Relaxed structures from a DFT study of these cases:
- the reaction C3H7O* → C3H6O + H* at a full inhibitor layer of isopropanol (bound by iPrOH → C3H7O* + ½ H2; 3.8 per nm²) on bare Ru(0001)
- the reaction C3H7O* → C3H6 + O* + H* at a full inhibitor layer of isopropanol (bound by iPrOH → C3H7O* + ½ H2; 3.8 per nm²) on bare Ru(0001)

They can include metastable forms and reference structures, such as a clean host or a free molecule. Learned potentials proposed many of the starting structures, and made any amorphous part.

A slab (C18H42O6Ru100), relaxed in r2SCAN+rVV10 with the first 50 atoms held:
166
Lattice="13.485 0 0 -6.7425 11.6784 0 0 0 27.5" pbc="T T F"
Ru 0 1.557 6
Ru 2.697 1.557 6
Ru 5.394 1.557 6
Ru 8.091 1.557 6
Ru 10.788 1.557 6
Ru -1.349 3.893 6
Ru 1.348 3.893 6
Ru 4.045 3.893 6
Ru 6.742 3.893 6
Ru 9.439 3.893 6
Ru -2.697 6.229 6
Ru 0 6.229 6
Ru 2.697 6.229 6
Ru 5.394 6.229 6
Ru 8.091 6.229 6
Ru -4.046 8.564 6
Ru -1.349 8.564 6
Ru 1.348 8.564 6
Ru 4.045 8.564 6
Ru 6.742 8.564 6
Ru -5.394 10.9 6
Ru -2.697 10.9 6
Ru 0 10.9 6
Ru 2.697 10.9 6
Ru 5.394 10.9 6
Ru 1.348 0.779 8.126
Ru 4.045 0.779 8.126
Ru 6.742 0.779 8.126
Ru 9.439 0.779 8.126
Ru 12.136 0.779 8.126
Ru 0 3.114 8.126
Ru 2.697 3.114 8.126
Ru 5.394 3.114 8.126
Ru 8.091 3.114 8.126
Ru 10.788 3.114 8.126
Ru -1.349 5.45 8.126
Ru 1.348 5.45 8.126
Ru 4.045 5.45 8.126
Ru 6.742 5.45 8.126
Ru 9.439 5.45 8.126
Ru -2.697 7.786 8.126
Ru 0 7.786 8.126
Ru 2.697 7.786 8.126
Ru 5.394 7.786 8.126
Ru 8.091 7.786 8.126
Ru -4.046 10.121 8.126
Ru -1.349 10.121 8.126
Ru 1.348 10.121 8.126
Ru 4.045 10.121 8.126
Ru 6.742 10.121 8.126
Ru 10.788 1.562 10.211
Ru 1.358 3.9 10.216
Ru -2.693 6.232 10.242
Ru 8.091 6.217 10.239
Ru 4.047 8.55 10.217
Ru -5.386 10.896 10.216
Ru -0.008 10.901 10.219
Ru 0.004 1.563 10.271
Ru 2.697 1.569 10.258
Ru 5.408 1.563 10.254
Ru 8.082 1.556 10.264
Ru -1.354 3.891 10.267
Ru 4.045 3.877 10.261
Ru 6.743 3.899 10.255
Ru 9.446 3.892 10.267
Ru 0.005 6.233 10.256
Ru 2.683 6.237 10.271
Ru 5.41 6.236 10.262
Ru -4.042 8.574 10.251
Ru -1.347 8.567 10.271
Ru 1.354 8.56 10.271
Ru 6.734 8.552 10.282
Ru -2.696 10.883 10.271
Ru 2.692 10.901 10.267
Ru 5.393 10.903 10.262
Ru 1.347 0.729 12.304
Ru 4.043 0.833 12.278
Ru 6.74 0.777 12.33
Ru 9.473 0.798 12.302
Ru 12.098 0.802 12.299
Ru 0.054 3.149 12.308
Ru 2.711 3.103 12.333
Ru 5.409 3.122 12.308
Ru 8.042 3.137 12.29
Ru 10.792 3.11 12.332
Ru 4.094 5.427 12.279
Ru 6.714 5.426 12.31
Ru -1.355 5.454 12.288
Ru 1.35 5.461 12.34
Ru 9.451 5.47 12.316
Ru 0.024 7.728 12.298
Ru 8.11 7.728 12.306
Ru -2.703 7.778 12.317
Ru 2.697 7.79 12.345
Ru 5.392 7.782 12.341
Ru -1.346 10.124 12.321
Ru 4.048 10.075 12.288
Ru 6.78 10.148 12.293
Ru -4.053 10.15 12.326
Ru 1.299 10.153 12.304
O 10.787 1.538 13.834
O 4.058 8.614 13.835
O 1.441 3.931 13.853
O -4.014 6.976 13.863
O -5.495 10.919 13.867
O -0.08 10.934 13.86
H 4.684 0.514 15.074
H 3.626 4.794 15.111
H 2.658 10.404 15.102
H -2.633 5.133 15.151
C -5.874 11.075 15.245
H 6.59 11.48 15.222
H 1.903 1.275 15.285
H 8.651 1.394 15.344
H 6.161 1.451 15.305
C 10.798 1.467 15.269
H -0.591 1.914 15.284
H 3.527 3.043 15.283
C 1.614 4.044 15.283
H 8.276 5.092 15.344
H 1.386 6.182 15.279
H -1.798 6.692 15.255
C -3.937 6.823 15.284
C 4.113 8.837 15.256
H 7.123 8.979 15.301
H -1.96 9.629 15.277
C -0.296 10.988 15.283
H 7.414 6.627 15.447
H -0.386 8.835 15.393
H 4.953 9.524 15.412
H 10.924 0.403 15.514
H 9.333 3.015 15.511
H -0.122 5.29 15.483
H 5.224 7.011 15.501
H 1.983 8.82 15.513
C 5.636 0.544 15.615
H -1.628 3.315 15.554
C 3.089 3.987 15.618
C -2.647 6.117 15.632
H 1.106 3.178 15.719
H -3.907 7.836 15.697
C 2.824 9.496 15.69
C -0.964 9.702 15.727
H 0.696 11.067 15.742
C 9.468 1.966 15.789
C 11.983 2.255 15.781
C 0.933 5.308 15.758
C 8.312 6.099 15.772
C 1.808 0.38 15.904
H 3.5 6.876 15.874
C 7.613 9.727 15.93
C 4.374 7.524 15.957
H -3.944 11.613 16.013
H -4.845 9.41 16.114
H 5.432 0.595 16.688
H 3.238 4.088 16.696
H -2.544 5.992 16.713
H 1.014 5.405 16.844
H -1.054 9.67 16.816
H 2.858 9.755 16.752
H 1.442 0.666 16.894
H 9.418 1.878 16.877
H 12.096 2.133 16.861
H 8.309 6.026 16.862
H 7.094 9.781 16.89
H 4.586 7.691 17.016

A slab (C15H36O5Ru100), relaxed in r2SCAN+rVV10 with the first 50 atoms held:
156
Lattice="13.485 0 0 -6.7425 11.6784 0 0 0 27.5" pbc="T T F"
Ru 0 1.557 6
Ru 2.697 1.557 6
Ru 5.394 1.557 6
Ru 8.091 1.557 6
Ru 10.788 1.557 6
Ru -1.349 3.893 6
Ru 1.348 3.893 6
Ru 4.045 3.893 6
Ru 6.742 3.893 6
Ru 9.439 3.893 6
Ru -2.697 6.229 6
Ru 0 6.229 6
Ru 2.697 6.229 6
Ru 5.394 6.229 6
Ru 8.091 6.229 6
Ru -4.046 8.564 6
Ru -1.349 8.564 6
Ru 1.348 8.564 6
Ru 4.045 8.564 6
Ru 6.742 8.564 6
Ru -5.394 10.9 6
Ru -2.697 10.9 6
Ru 0 10.9 6
Ru 2.697 10.9 6
Ru 5.394 10.9 6
Ru 1.348 0.779 8.126
Ru 4.045 0.779 8.126
Ru 6.742 0.779 8.126
Ru 9.439 0.779 8.126
Ru 12.136 0.779 8.126
Ru 0 3.114 8.126
Ru 2.697 3.114 8.126
Ru 5.394 3.114 8.126
Ru 8.091 3.114 8.126
Ru 10.788 3.114 8.126
Ru -1.349 5.45 8.126
Ru 1.348 5.45 8.126
Ru 4.045 5.45 8.126
Ru 6.742 5.45 8.126
Ru 9.439 5.45 8.126
Ru -2.697 7.786 8.126
Ru 0 7.786 8.126
Ru 2.697 7.786 8.126
Ru 5.394 7.786 8.126
Ru 8.091 7.786 8.126
Ru -4.046 10.121 8.126
Ru -1.349 10.121 8.126
Ru 1.348 10.121 8.126
Ru 4.045 10.121 8.126
Ru 6.742 10.121 8.126
Ru 1.353 3.897 10.218
Ru -2.695 6.23 10.246
Ru 8.091 6.218 10.234
Ru -4.04 8.572 10.245
Ru 4.046 8.551 10.215
Ru -5.388 10.896 10.21
Ru -0.002 10.904 10.216
Ru 0.002 1.571 10.262
Ru 2.696 1.57 10.263
Ru 5.408 1.563 10.254
Ru 8.081 1.568 10.253
Ru 10.789 1.562 10.253
Ru -1.349 3.889 10.257
Ru 4.044 3.876 10.264
Ru 6.748 3.898 10.259
Ru 9.44 3.894 10.261
Ru 0.009 6.229 10.259
Ru 2.682 6.237 10.275
Ru 5.411 6.234 10.258
Ru -1.347 8.568 10.273
Ru 1.358 8.558 10.27
Ru 6.73 8.554 10.269
Ru -2.691 10.884 10.268
Ru 2.702 10.897 10.268
Ru 5.384 10.901 10.264
Ru 1.349 0.727 12.305
Ru 4.045 0.83 12.281
Ru 6.749 0.778 12.326
Ru 9.463 0.818 12.307
Ru 12.106 0.829 12.307
Ru -0.008 3.117 12.333
Ru 2.717 3.091 12.339
Ru 5.401 3.123 12.311
Ru 8.087 3.116 12.301
Ru 10.797 3.128 12.309
Ru 4.091 5.426 12.281
Ru 6.712 5.426 12.31
Ru -1.356 5.456 12.29
Ru 9.45 5.461 12.33
Ru 0.022 7.729 12.302
Ru 8.111 7.734 12.297
Ru -2.706 7.777 12.317
Ru 2.693 7.787 12.346
Ru 5.398 7.776 12.325
Ru -4.056 10.149 12.32
Ru -1.342 10.128 12.325
Ru 1.295 10.147 12.299
Ru 4.05 10.1 12.347
Ru 6.79 10.138 12.279
Ru 1.347 5.469 12.354
H 4.025 11.665 13.381
O 1.361 3.858 13.8
O 4.101 8.539 13.827
O -0.012 10.929 13.835
O -4.054 7.03 13.85
O -5.464 10.852 13.852
H 5.702 11.134 15.117
C 1.349 3.743 15.244
H 4.897 0.46 15.27
H -0.075 0.91 15.343
H 3.318 2.872 15.311
H 4.834 6.481 15.264
C -4.082 7.108 15.281
H 7.253 7.123 15.308
C 4.265 8.558 15.259
C -5.662 10.779 15.275
C -0.046 10.969 15.276
H 6.379 1.418 15.366
H -0.498 4.821 15.384
H -1.965 6.759 15.4
H -0.019 8.814 15.381
H 5.281 8.933 15.436
H -1.631 9.526 15.414
H 3.336 10.495 15.419
H 0.865 2.782 15.454
H 3.298 4.627 15.46
H 7.972 5.518 15.507
H 0.944 5.835 15.53
H -3.992 8.176 15.525
H 7.692 9.712 15.504
H -2.961 5.3 15.562
H 3.117 6.788 15.586
H 2.239 9.118 15.636
H -3.549 10.731 15.647
H 0.996 11.084 15.596
C 6.569 11.541 15.642
C 5.897 0.5 15.71
H 2.482 0.673 15.677
C 2.775 3.715 15.747
C 0.509 4.868 15.802
C -2.887 6.358 15.829
C 8.075 6.574 15.776
C 4.132 7.145 15.776
C -0.605 9.651 15.772
C 3.241 9.497 15.853
C -4.422 11.306 15.958
H 6.387 11.493 16.718
H 5.804 0.53 16.798
H 2.79 3.625 16.836
H 0.443 4.797 16.89
H -2.84 6.448 16.917
H 7.999 6.673 16.862
H 4.325 7.105 16.851
H -0.596 9.612 16.864
H 3.366 9.566 16.936
H -4.519 11.243 17.044
